Relaxed surfaces of LiAl17Hf4Zn2 (Cmmm)

Miller indices refer to the conventional cell with roughly a = 8.0 Å, b = 8.1 Å, c = 12.1 Å. A slab's termination, or an adsorbate's site, needn't be the most stable one. Unless it was free, the lattice is the bulk crystal's, which may come from another functional.

A (001) slab with N added as an adsorbate (Al17Hf4LiNZn2), relaxed in r2SCAN with the first 16 atoms held:
25
Lattice="5.6871 0 0 -0.0252 5.687 0 0 0 25.1975" pbc="T T F"
Al 1.418 1.424 6.254
Al 4.258 1.423 6.26
Al 1.404 4.264 6.26
Al 4.244 4.263 6.254
Hf 0 0 8.328
Al 2.844 0 8.326
Al -0.013 2.844 8.326
Hf 2.831 2.844 8.336
Al 1.412 1.418 10.358
Zn 4.262 1.419 10.358
Zn 1.4 4.268 10.358
Al 4.25 4.269 10.358
Hf 0 0 12.393
Al 2.844 0 12.385
Al -0.013 2.844 12.385
Hf 2.831 2.844 12.372
Al 4.298 1.401 14.449
Al 1.382 4.304 14.449
Al 1.448 1.455 14.493
Al 4.252 4.271 14.471
Al 2.816 0.039 16.443
Al 0.027 2.816 16.443
N 1.609 1.616 16.483
Al 2.991 3.004 16.677
Li 0.047 0.047 16.799
